Relaxed structures from a DFT study of SiBr3N(CH3)2 adsorbed on Si-terminated TaSi2(10-12)

They can include metastable forms and reference structures, such as a clean host or a free molecule. Learned potentials proposed many of the starting structures, and made any amorphous part.

A slab (Br3C2H6NSi61Ta27), relaxed in rev-vdW-DF2 with the first 45 atoms held:
100
Lattice="14.3049 0 0 -4.6427 10.6756 0 0 0 27.5" pbc="T T F"
Si 10.787 1.638 6
Si 6.519 2.264 6.038
Si -0.298 5.197 6
Si 9.74 5.822 6.038
Si 2.923 8.755 6
Si -1.344 9.381 6.038
Si 13.721 0.529 6.488
Si 2.636 4.087 6.488
Si 5.857 7.646 6.488
Ta 8.317 0.564 6.88
Si 4.068 1.101 6.86
Ta 11.538 4.123 6.88
Si 7.289 4.66 6.86
Ta 0.454 7.681 6.88
Si 10.509 8.218 6.86
Ta 0.257 3.004 7.31
Ta 3.478 6.563 7.31
Ta 6.698 10.121 7.31
Ta 1.67 0.107 7.74
Ta 4.891 3.665 7.74
Ta 8.112 7.224 7.74
Si 9.069 3.049 7.759
Si -2.015 6.607 7.759
Si 1.205 10.166 7.759
Si 12.182 1.921 8.132
Si 1.098 5.48 8.132
Si 4.319 9.038 8.132
Si 6.761 2.045 8.581
Si 2.493 2.671 8.62
Si 9.981 5.604 8.581
Si 5.714 6.229 8.62
Si -1.103 9.162 8.581
Si 8.935 9.788 8.62
Si 9.695 0.936 9.069
Si -1.389 4.494 9.069
Si 1.831 8.053 9.069
Si 0.042 1.508 9.442
Si 3.263 5.067 9.442
Si 6.483 8.625 9.442
Ta 4.291 0.971 9.461
Ta 7.512 4.53 9.461
Ta 10.733 8.088 9.461
Ta 10.536 3.411 9.891
Ta -0.548 6.97 9.891
Ta 2.672 10.528 9.891
Ta 11.95 0.512 10.297
Si 5.046 3.442 10.313
Ta 0.865 4.074 10.302
Si 8.268 7 10.312
Ta 4.087 7.634 10.3
Si -2.816 10.56 10.312
Si 8.175 2.326 10.697
Si 11.4 5.883 10.696
Si 0.317 9.441 10.696
Si 12.778 3.081 11.171
Si 1.692 6.644 11.174
Si 4.912 10.197 11.171
Si 2.7 2.459 11.26
Si 5.921 6.018 11.265
Si 9.14 9.577 11.266
Si 5.653 1.361 11.717
Si 8.868 4.916 11.716
Si -2.214 8.477 11.714
Ta 0.286 1.409 12.027
Ta 3.508 4.971 12.023
Ta 6.728 8.528 12.021
Si 10.399 1.928 12.205
Si -0.681 5.485 12.212
Si 2.529 9.044 12.202
Ta 3.327 0.23 12.387
Ta 6.544 3.788 12.39
Ta 9.768 7.345 12.384
Ta 7.926 0.906 12.828
Ta 11.134 4.474 12.839
Ta 0.049 8.034 12.841
Si 12.188 0.278 12.935
Si 1.127 3.826 12.943
Si 4.332 7.417 12.924
Si 4.156 2.671 13.236
Si 7.387 6.23 13.235
Si -3.7 9.786 13.238
Si 12.773 2.658 13.574
Si 8.865 3.308 13.622
Si 1.679 6.203 13.576
Si -2.22 6.873 13.623
Si 4.963 9.795 13.613
Si 1.01 10.434 13.625
H 4.648 7.112 15.651
H 3.061 8.864 15.891
H 6.378 7.373 15.989
N 5.13 9.078 16.235
C 5.361 7.623 16.318
Br 8.35 9.475 16.289
H 3.546 10.481 16.454
Br 10.615 1.52 16.557
C 3.73 9.406 16.578
Si 6.345 10.065 17.017
H 5.206 7.248 17.346
H 3.492 9.109 17.615
Br 6.258 9.773 19.227

A slab (Br3C2H6NSi61Ta27), relaxed in rev-vdW-DF2 with the first 45 atoms held:
100
Lattice="14.3049 0 0 -4.6427 10.6756 0 0 0 27.5" pbc="T T F"
Si 10.787 1.638 6
Si 6.519 2.264 6.038
Si -0.298 5.197 6
Si 9.74 5.822 6.038
Si 2.923 8.755 6
Si -1.344 9.381 6.038
Si 13.721 0.529 6.488
Si 2.636 4.087 6.488
Si 5.857 7.646 6.488
Ta 8.317 0.564 6.88
Si 4.068 1.101 6.86
Ta 11.538 4.123 6.88
Si 7.289 4.66 6.86
Ta 0.454 7.681 6.88
Si 10.509 8.218 6.86
Ta 0.257 3.004 7.31
Ta 3.478 6.563 7.31
Ta 6.698 10.121 7.31
Ta 1.67 0.107 7.74
Ta 4.891 3.665 7.74
Ta 8.112 7.224 7.74
Si 9.069 3.049 7.759
Si -2.015 6.607 7.759
Si 1.205 10.166 7.759
Si 12.182 1.921 8.132
Si 1.098 5.48 8.132
Si 4.319 9.038 8.132
Si 6.761 2.045 8.581
Si 2.493 2.671 8.62
Si 9.981 5.604 8.581
Si 5.714 6.229 8.62
Si -1.103 9.162 8.581
Si 8.935 9.788 8.62
Si 9.695 0.936 9.069
Si -1.389 4.494 9.069
Si 1.831 8.053 9.069
Si 0.042 1.508 9.442
Si 3.263 5.067 9.442
Si 6.483 8.625 9.442
Ta 4.291 0.971 9.461
Ta 7.512 4.53 9.461
Ta 10.733 8.088 9.461
Ta 10.536 3.411 9.891
Ta -0.548 6.97 9.891
Ta 2.672 10.528 9.891
Ta 11.949 0.515 10.302
Si 5.047 3.442 10.311
Ta 0.867 4.077 10.304
Si 8.27 7.002 10.311
Ta 4.086 7.628 10.297
Si -2.818 10.56 10.313
Si 8.18 2.326 10.696
Si 11.401 5.885 10.697
Si 0.312 9.441 10.7
Si 12.779 3.087 11.173
Si 1.689 6.638 11.172
Si 4.915 10.2 11.173
Si 2.698 2.462 11.266
Si 5.924 6.016 11.257
Si 9.144 9.578 11.259
Si 5.654 1.357 11.705
Si 8.868 4.921 11.717
Si -2.208 8.478 11.713
Ta 0.288 1.413 12.025
Ta 3.509 4.971 12.022
Ta 6.729 8.526 12.026
Si 10.405 1.926 12.209
Si -0.688 5.48 12.209
Si 2.538 9.047 12.209
Ta 3.324 0.232 12.391
Ta 6.546 3.788 12.385
Ta 9.768 7.349 12.387
Ta 7.914 0.915 12.84
Ta 11.132 4.473 12.836
Ta 0.064 8.027 12.838
Si 12.213 0.26 12.943
Si 1.115 3.856 12.942
Si 4.338 7.397 12.923
Si 4.175 2.663 13.225
Si 7.369 6.226 13.241
Si -3.702 9.787 13.236
Si 12.749 2.631 13.572
Si 8.866 3.313 13.621
Si 1.756 6.252 13.613
Si -2.217 6.878 13.616
Si 4.908 9.774 13.576
Si 1.003 10.441 13.614
H 3.757 4.336 15.591
H 4.409 6.582 15.726
H 2.146 3.791 16.123
N 2.489 5.887 16.233
H 3.274 7.863 16.235
C 2.963 4.493 16.337
Br -0.575 4.875 16.449
C 3.604 6.835 16.433
Br 0.434 8.34 16.794
Si 1.03 6.236 17.129
H 3.373 4.278 17.34
H 4.01 6.773 17.459
Br 1.377 5.93 19.312

A slab (Br3C2H6NSi61Ta27), relaxed in rev-vdW-DF2 with the first 45 atoms held:
100
Lattice="14.3049 0 0 -4.6427 10.6756 0 0 0 27.5" pbc="T T F"
Si 10.787 1.638 6
Si 6.519 2.264 6.038
Si -0.298 5.197 6
Si 9.74 5.822 6.038
Si 2.923 8.755 6
Si -1.344 9.381 6.038
Si 13.721 0.529 6.488
Si 2.636 4.087 6.488
Si 5.857 7.646 6.488
Ta 8.317 0.564 6.88
Si 4.068 1.101 6.86
Ta 11.538 4.123 6.88
Si 7.289 4.66 6.86
Ta 0.454 7.681 6.88
Si 10.509 8.218 6.86
Ta 0.257 3.004 7.31
Ta 3.478 6.563 7.31
Ta 6.698 10.121 7.31
Ta 1.67 0.107 7.74
Ta 4.891 3.665 7.74
Ta 8.112 7.224 7.74
Si 9.069 3.049 7.759
Si -2.015 6.607 7.759
Si 1.205 10.166 7.759
Si 12.182 1.921 8.132
Si 1.098 5.48 8.132
Si 4.319 9.038 8.132
Si 6.761 2.045 8.581
Si 2.493 2.671 8.62
Si 9.981 5.604 8.581
Si 5.714 6.229 8.62
Si -1.103 9.162 8.581
Si 8.935 9.788 8.62
Si 9.695 0.936 9.069
Si -1.389 4.494 9.069
Si 1.831 8.053 9.069
Si 0.042 1.508 9.442
Si 3.263 5.067 9.442
Si 6.483 8.625 9.442
Ta 4.291 0.971 9.461
Ta 7.512 4.53 9.461
Ta 10.733 8.088 9.461
Ta 10.536 3.411 9.891
Ta -0.548 6.97 9.891
Ta 2.672 10.528 9.891
Ta 11.95 0.511 10.297
Si 5.046 3.443 10.313
Ta 0.865 4.073 10.301
Si 8.269 6.998 10.312
Ta 4.087 7.635 10.302
Si -2.815 10.56 10.312
Si 8.176 2.323 10.696
Si 11.401 5.883 10.697
Si 0.316 9.443 10.697
Si 12.777 3.083 11.173
Si 1.693 6.643 11.171
Si 4.911 10.195 11.172
Si 2.701 2.46 11.263
Si 5.916 6.02 11.269
Si 9.143 9.575 11.26
Si 5.653 1.361 11.715
Si 8.871 4.913 11.714
Si -2.217 8.479 11.717
Ta 0.286 1.409 12.026
Ta 3.508 4.972 12.023
Ta 6.729 8.527 12.019
Si 10.397 1.932 12.202
Si -0.68 5.486 12.213
Si 2.53 9.042 12.205
Ta 3.327 0.231 12.388
Ta 6.546 3.787 12.388
Ta 9.767 7.346 12.386
Ta 7.927 0.908 12.83
Ta 11.133 4.474 12.842
Ta 0.048 8.033 12.838
Si 12.19 0.285 12.922
Si 1.125 3.832 12.942
Si 4.329 7.418 12.94
Si 4.162 2.673 13.238
Si 7.393 6.227 13.231
Si -3.712 9.786 13.241
Si 12.779 2.663 13.577
Si 8.865 3.304 13.628
Si 1.697 6.221 13.574
Si -2.217 6.873 13.623
Si 4.969 9.795 13.617
Si 1.01 10.438 13.621
H 7.748 10.091 15.57
H 10.642 1.007 15.838
H 7.471 8.354 15.831
C 7.248 9.356 16.22
N 5.793 9.613 16.194
Br 5.382 6.394 16.335
H 9.064 0.533 16.512
C 10.144 0.34 16.561
Br 2.681 8.789 16.585
Si 4.814 8.42 17.02
H 7.657 9.456 17.242
H 10.513 0.573 17.575
Br 5.149 8.552 19.221

A slab (Br3C2H6NSi61Ta27), relaxed in rev-vdW-DF2 with the first 45 atoms held:
100
Lattice="14.3049 0 0 -4.6427 10.6756 0 0 0 27.5" pbc="T T F"
Si 10.787 1.638 6
Si 6.519 2.264 6.038
Si -0.298 5.197 6
Si 9.74 5.822 6.038
Si 2.923 8.755 6
Si -1.344 9.381 6.038
Si 13.721 0.529 6.488
Si 2.636 4.087 6.488
Si 5.857 7.646 6.488
Ta 8.317 0.564 6.88
Si 4.068 1.101 6.86
Ta 11.538 4.123 6.88
Si 7.289 4.66 6.86
Ta 0.454 7.681 6.88
Si 10.509 8.218 6.86
Ta 0.257 3.004 7.31
Ta 3.478 6.563 7.31
Ta 6.698 10.121 7.31
Ta 1.67 0.107 7.74
Ta 4.891 3.665 7.74
Ta 8.112 7.224 7.74
Si 9.069 3.049 7.759
Si -2.015 6.607 7.759
Si 1.205 10.166 7.759
Si 12.182 1.921 8.132
Si 1.098 5.48 8.132
Si 4.319 9.038 8.132
Si 6.761 2.045 8.581
Si 2.493 2.671 8.62
Si 9.981 5.604 8.581
Si 5.714 6.229 8.62
Si -1.103 9.162 8.581
Si 8.935 9.788 8.62
Si 9.695 0.936 9.069
Si -1.389 4.494 9.069
Si 1.831 8.053 9.069
Si 0.042 1.508 9.442
Si 3.263 5.067 9.442
Si 6.483 8.625 9.442
Ta 4.291 0.971 9.461
Ta 7.512 4.53 9.461
Ta 10.733 8.088 9.461
Ta 10.536 3.411 9.891
Ta -0.548 6.97 9.891
Ta 2.672 10.528 9.891
Ta 11.951 0.519 10.305
Si 5.049 3.443 10.311
Ta 0.865 4.07 10.297
Si 8.266 7.002 10.314
Ta 4.086 7.632 10.302
Si -2.817 10.559 10.311
Si 8.18 2.327 10.697
Si 11.396 5.883 10.7
Si 0.317 9.443 10.696
Si 12.773 3.079 11.172
Si 1.694 6.64 11.172
Si 4.916 10.205 11.173
Si 2.703 2.457 11.257
Si 5.924 6.019 11.259
Si 9.139 9.579 11.267
Si 5.647 1.362 11.717
Si 8.876 4.919 11.713
Si -2.21 8.474 11.706
Ta 0.288 1.413 12.022
Ta 3.508 4.968 12.026
Ta 6.73 8.53 12.026
Si 10.396 1.921 12.209
Si -0.683 5.489 12.208
Si 2.541 9.043 12.208
Ta 3.325 0.229 12.385
Ta 6.547 3.79 12.387
Ta 9.765 7.349 12.391
Ta 7.911 0.914 12.836
Ta 11.149 4.468 12.838
Ta 0.05 8.033 12.84
Si 12.199 0.3 12.942
Si 1.117 3.84 12.922
Si 4.349 7.376 12.943
Si 4.149 2.667 13.241
Si 7.382 6.229 13.237
Si -3.689 9.78 13.226
Si 12.846 2.699 13.617
Si 8.867 3.319 13.615
Si 1.692 6.22 13.575
Si -2.218 6.882 13.615
Si 4.882 9.745 13.571
Si 1.003 10.43 13.621
H 0.59 0.865 15.576
H 1.17 3.13 15.717
H 13.304 0.268 16.114
N -0.732 2.376 16.208
H -0.012 4.378 16.201
C -0.209 0.999 16.322
Br 10.538 1.274 16.436
C 0.349 3.363 16.412
Br 11.446 4.765 16.79
Si 12.105 2.678 17.114
H 0.209 0.808 17.326
H 0.743 3.322 17.444
Br 12.479 2.373 19.292
